Relaxed structures: C2/c Nb2O5(001) on P-4m2 InGaP2(100) [zincblende (110)]

3 cells of Nb2O5(001) on 4 of InGaP2(100), with [1-10] along [011]; the film is strained by +2.4% and −4.7% in the plane and +1.4% along its normal. The learned potential PET-MAD placed the film on the substrate, for up to three pairs of terminations. DFT then relaxed up to 6 Å on each side of the interface, with the rest of the substrate held and the rest of the film rigid, and the same atoms of each slab alone.

The strained slab of C2/c Nb2O5(001) alone (42 Nb and 105 O atoms), relaxed in r2SCAN+rVV10:
147
Lattice="3.9847 5.7092 0 -11.954 5.7092 0 0 0 33.6" pbc="T T F"
O -1.566 2.751 7.094
O -4.222 6.557 7.094
O -6.879 10.362 7.094
O -3.888 3.942 7.984
O 2.753 5.846 7.984
O -6.545 7.748 7.984
O 1.002 2.822 8.216
O -8.295 4.724 8.217
O -1.654 6.627 8.217
Nb -0.826 2.078 8.46
Nb -3.482 5.884 8.46
Nb -6.139 9.69 8.46
Nb -4.423 2.328 8.758
Nb 2.218 4.231 8.758
Nb -7.08 6.133 8.758
O -2.816 1.627 9.366
O -5.472 5.433 9.367
O -8.129 9.239 9.367
O -1.098 3.609 9.785
O -10.396 5.512 9.785
O -3.755 7.415 9.785
O -5.124 2.901 10.285
O 1.517 4.804 10.285
O -7.781 6.707 10.285
O -0.666 1.106 10.755
O -3.322 4.912 10.755
O -5.979 8.719 10.755
O -7.179 4.117 11.308
O -0.538 6.021 11.308
O -9.835 7.924 11.308
Nb -1.577 4.413 11.36
Nb -5.297 4.636 11.388
Nb -10.874 6.316 11.36
Nb 1.344 6.539 11.388
Nb -4.233 8.219 11.36
Nb -7.954 8.442 11.388
O -2.612 2.622 12.037
O -5.269 6.428 12.037
O -7.925 10.234 12.036
O -0.171 3.59 12.566
O -9.469 5.493 12.566
O -2.828 7.396 12.566
O -4.791 3.869 12.941
O 1.85 5.772 12.941
O -7.448 7.675 12.941
O 0.354 1.025 13.421
O -2.302 4.831 13.421
O -4.959 8.637 13.421
Nb -3.328 3.041 14.048
Nb 3.313 4.944 14.048
Nb -5.984 6.847 14.048
Nb 0.399 2.825 14.117
O 2.244 3.358 14.094
Nb -8.898 4.728 14.117
O -7.053 5.261 14.094
Nb -2.257 6.631 14.117
O -0.412 7.164 14.094
O -1.591 2.487 14.734
O -4.247 6.293 14.734
O -6.904 10.099 14.734
O 0.116 4.482 15.268
O -9.182 6.385 15.268
O -2.541 8.288 15.268
O -3.795 3.823 15.608
O 2.846 5.726 15.608
O -6.451 7.629 15.608
O 0.568 2.016 16.147
O -2.089 5.822 16.147
O -4.745 9.628 16.147
Nb -1.42 1.671 16.765
Nb -6.993 3.357 16.829
O -5.921 4.944 16.788
Nb -0.352 5.26 16.829
Nb -4.077 5.477 16.765
O 0.72 6.847 16.788
Nb -9.649 7.163 16.829
O -8.577 8.75 16.788
Nb -6.733 9.283 16.765
O -1.379 3.475 17.456
O -10.676 5.378 17.456
O -4.035 7.281 17.456
O 1.079 4.444 17.981
O -8.219 6.347 17.981
O -1.578 8.251 17.981
O -0.904 0.915 18.331
O -3.56 4.721 18.331
O -6.217 8.527 18.331
O -7.745 3.786 18.85
O -1.104 5.689 18.85
O -10.402 7.593 18.85
O -3.199 2.313 19.523
Nb 1.597 3.683 19.546
Nb -2.129 3.899 19.477
Nb -7.7 5.586 19.546
Nb -11.427 5.802 19.477
O -5.855 6.119 19.523
Nb -1.059 7.489 19.546
Nb -4.786 7.705 19.477
O -8.511 9.925 19.523
O -0.393 3.345 20.163
O -9.69 5.249 20.163
O -3.049 7.152 20.163
O -5.327 3.438 20.698
O 1.314 5.341 20.698
O -7.983 7.244 20.698
O 0.036 0.896 21.027
O -2.621 4.702 21.027
O -5.277 8.509 21.027
O 1.748 2.875 21.574
O -7.549 4.778 21.574
O -0.908 6.681 21.574
Nb -0.263 2.513 22.245
Nb -5.859 4.192 22.229
Nb 0.782 6.095 22.229
Nb -2.92 6.319 22.245
Nb -8.515 7.998 22.229
Nb -5.576 10.125 22.245
O -2.101 2.007 22.299
O -4.757 5.814 22.299
O -7.414 9.62 22.299
O -0.158 4.322 22.883
O -9.455 6.225 22.883
O -2.814 8.128 22.883
O -4.295 3.466 23.331
O 2.346 5.369 23.331
O -6.952 7.272 23.331
O 0.31 1.776 23.826
O -2.347 5.582 23.826
O -5.003 9.389 23.826
O -6.554 4.658 24.259
O 0.087 6.561 24.259
O -9.21 8.464 24.259
Nb -3.991 2.603 24.851
Nb 2.65 4.506 24.851
Nb -6.647 6.409 24.851
Nb -1.007 4.822 25.149
Nb -10.305 6.725 25.149
Nb -3.664 8.628 25.149
O -2.267 3.301 25.402
O -4.923 7.107 25.402
O -7.58 10.913 25.402
O 0.967 4.566 25.654
O -8.331 6.469 25.654
O -1.689 8.372 25.654
O 1.24 1.913 26.53
O -1.417 5.719 26.53
O -4.073 9.525 26.53

The interface (24 Ga, 24 In, 42 Nb, 105 O and 48 P atoms), relaxed in r2SCAN+rVV10:
243
Lattice="3.9847 5.7092 0 -11.954 5.7092 0 0 0 57.6" pbc="T T F"
P -0.005 1.449 7.287
P -7.974 7.159 7.287
P -3.989 7.159 7.287
P -0.005 7.159 7.287
Ga -1.996 2.497 7.981
Ga -9.965 8.206 7.981
Ga -5.981 8.206 7.981
Ga -1.996 8.206 7.981
In 0.002 0.016 9.424
In -7.968 5.725 9.424
In -3.983 5.725 9.424
In 0.002 5.725 9.424
P -5.977 4.179 9.598
P -1.992 4.179 9.598
P 1.992 4.179 9.598
P -5.977 9.888 9.598
P 0.002 1.523 11.507
P -7.968 7.232 11.507
P -3.983 7.232 11.507
P 0.002 7.232 11.507
Ga -1.99 2.837 11.572
Ga -9.959 8.547 11.572
Ga -5.975 8.547 11.572
Ga -1.99 8.547 11.572
In 0 0 13.53
P -5.977 4.161 13.53
P -1.992 4.161 13.53
P 1.992 4.161 13.53
In -7.969 5.709 13.53
In -3.985 5.709 13.53
In 0 5.709 13.53
P -5.977 9.87 13.53
P 0 1.548 15.523
Ga -5.977 2.855 15.523
Ga -1.992 2.855 15.523
Ga 1.992 2.855 15.523
P -7.969 7.257 15.523
P -3.985 7.257 15.523
P 0 7.257 15.523
Ga -5.977 8.564 15.523
In 0 0 17.515
P -5.977 4.161 17.515
P -1.992 4.161 17.515
P 1.992 4.161 17.515
In -7.969 5.709 17.515
In -3.985 5.709 17.515
In 0 5.709 17.515
P -5.977 9.87 17.515
P 0 1.548 19.507
Ga -5.977 2.855 19.507
Ga -1.992 2.855 19.507
Ga 1.992 2.855 19.507
P -7.969 7.257 19.507
P -3.985 7.257 19.507
P 0 7.257 19.507
Ga -5.977 8.564 19.507
In 0 0 21.5
P -5.977 4.161 21.5
P -1.992 4.161 21.5
P 1.992 4.161 21.5
In -7.969 5.709 21.5
In -3.985 5.709 21.5
In 0 5.709 21.5
P -5.977 9.87 21.5
P 0 1.548 23.492
Ga -5.977 2.855 23.492
Ga -1.992 2.855 23.492
Ga 1.992 2.855 23.492
P -7.969 7.257 23.492
P -3.985 7.257 23.492
P 0 7.257 23.492
Ga -5.977 8.564 23.492
P 1.977 4.176 25.427
In -7.958 5.66 25.426
P -1.984 4.138 25.516
P -5.945 4.17 25.462
In -0.022 5.734 25.486
P -5.97 9.828 25.541
In -7.962 11.406 25.482
In -3.947 5.741 25.553
P -7.933 7.244 27.372
Ga -9.91 8.529 27.351
P 0.028 1.552 27.493
Ga -6.009 2.918 27.466
P -0.043 7.322 27.481
Ga -2.021 2.869 27.564
P -3.933 7.223 27.637
Ga -5.923 8.5 27.565
In -0.034 5.372 29.01
In -7.986 11.065 29.11
P 1.998 3.976 29.324
P -5.944 4.419 29.35
In -8.178 5.671 29.277
P -1.983 3.982 29.613
P -5.961 9.669 29.697
In -3.807 5.837 29.819
O -6.005 3.471 30.675
O -8.68 7.221 30.769
O 0.486 5.906 31.06
O 0.777 3.02 31.805
O -8.122 4.917 31.924
O -1.694 6.773 31.911
O 3.056 5.689 31.97
O -6.241 7.393 32.14
O -3.679 3.411 32.306
Nb 1.211 4.928 32.291
Nb -5.085 8.982 32.322
Nb -5.488 2.824 32.39
Nb -2.544 5.002 32.398
Nb -8.029 6.802 32.374
Nb 0.234 1.403 32.549
O -0.822 4.505 33.089
O -10.106 6.385 33.086
O -3.533 8.244 33.054
O -8.416 8.407 33.524
O -5.792 4.53 33.551
O 1 6.411 33.646
O -5.832 9.617 33.814
O -3.193 5.758 33.903
O -0.469 1.935 34.09
O -1.337 7.766 34.435
O 1.328 3.966 34.475
O -7.99 5.889 34.49
O -2.541 3.18 35.09
Nb -0.674 3.709 35.102
Nb -6.256 5.307 35.113
Nb -9.959 5.554 35.088
O -5.233 6.944 35.093
Nb 0.41 7.281 35.131
Nb -3.377 7.417 35.079
Nb -8.902 9.166 35.127
O -7.861 10.759 35.051
O -7.287 3.521 35.747
O -0.626 5.489 35.778
O -9.937 7.338 35.762
O -4.83 4.506 36.296
O 1.812 6.446 36.32
O -7.493 8.328 36.3
O -9.451 4.76 36.627
O -2.812 6.672 36.626
O -0.13 2.931 36.653
O 2.319 3.853 37.156
O -6.979 5.756 37.156
O -0.338 7.659 37.156
O 0.224 0.477 37.829
Nb 1.294 2.063 37.783
Nb -8.004 3.966 37.783
O -2.432 4.283 37.829
Nb -1.363 5.869 37.783
O -5.088 8.089 37.829
Nb -4.277 3.75 37.851
Nb 2.364 5.653 37.851
Nb -6.934 7.556 37.851
O -6.267 3.412 38.469
O 0.374 5.315 38.469
O -8.923 7.218 38.469
O -1.904 1.601 39.003
O -4.56 5.408 39.003
O -7.217 9.214 39.003
O 0.827 2.846 39.343
O -8.471 4.749 39.343
O -1.83 6.652 39.343
O -4.108 2.941 39.882
O 2.533 4.844 39.882
O -6.765 6.747 39.882
O -1.299 3.966 40.523
Nb 0.545 4.499 40.499
O -10.597 5.869 40.523
Nb -8.753 6.402 40.499
O -3.956 7.772 40.523
Nb -2.112 8.305 40.499
Nb -2.372 2.38 40.564
Nb -5.028 6.186 40.564
Nb -7.685 9.992 40.564
O -6.055 4.401 41.191
O 0.586 6.304 41.191
O -8.711 8.207 41.191
O -0.941 1.563 41.715
O -3.597 5.37 41.715
O -6.254 9.176 41.715
O 1.061 3.744 42.066
O -8.237 5.647 42.066
O -1.596 7.55 42.066
O -3.124 2.809 42.585
O -5.78 6.615 42.585
O -8.437 10.421 42.585
Nb -6.806 4.825 43.212
Nb -0.165 6.728 43.212
Nb -9.462 8.631 43.212
Nb -0.422 0.802 43.281
Nb -3.079 4.608 43.281
O -1.234 5.141 43.258
O -10.531 7.045 43.258
Nb -5.735 8.415 43.281
O -3.89 8.948 43.258
O -5.069 4.271 43.898
O 1.572 6.174 43.898
O -7.725 8.077 43.898
O -0.705 2.46 44.432
O -3.362 6.266 44.432
O -6.018 10.072 44.432
O 2.001 3.725 44.762
O -7.297 5.628 44.762
O -0.656 7.531 44.762
O -2.928 3.8 45.309
O 3.713 5.703 45.309
O -5.584 7.606 45.309
Nb -1.237 3.214 45.964
Nb -4.939 3.438 45.98
O -0.136 4.836 46.034
Nb -10.535 5.117 45.964
Nb 1.702 5.341 45.98
O -9.434 6.739 46.034
Nb -3.894 7.02 45.964
Nb -7.596 7.244 45.98
O -2.792 8.642 46.034
O -2.177 1.441 46.618
O -4.834 5.247 46.618
O -7.49 9.053 46.618
O 0.326 2.488 47.066
O -8.971 4.391 47.066
O -2.33 6.294 47.066
O -4.366 2.702 47.56
O 2.275 4.605 47.56
O -7.023 6.508 47.56
O -1.932 3.68 47.994
O -11.23 5.583 47.994
O -4.589 7.486 47.994
Nb 0.631 1.625 48.586
Nb -2.026 5.432 48.586
Nb -4.682 9.238 48.586
Nb -3.027 1.941 48.884
Nb -5.683 5.748 48.884
Nb -8.34 9.554 48.884
O -6.943 4.226 49.137
O -0.302 6.129 49.137
O -9.599 8.032 49.137
O -1.053 1.686 49.388
O -3.709 5.492 49.388
O -6.366 9.298 49.388
O -3.436 2.838 50.264
O 3.205 4.742 50.264
O -6.093 6.645 50.264
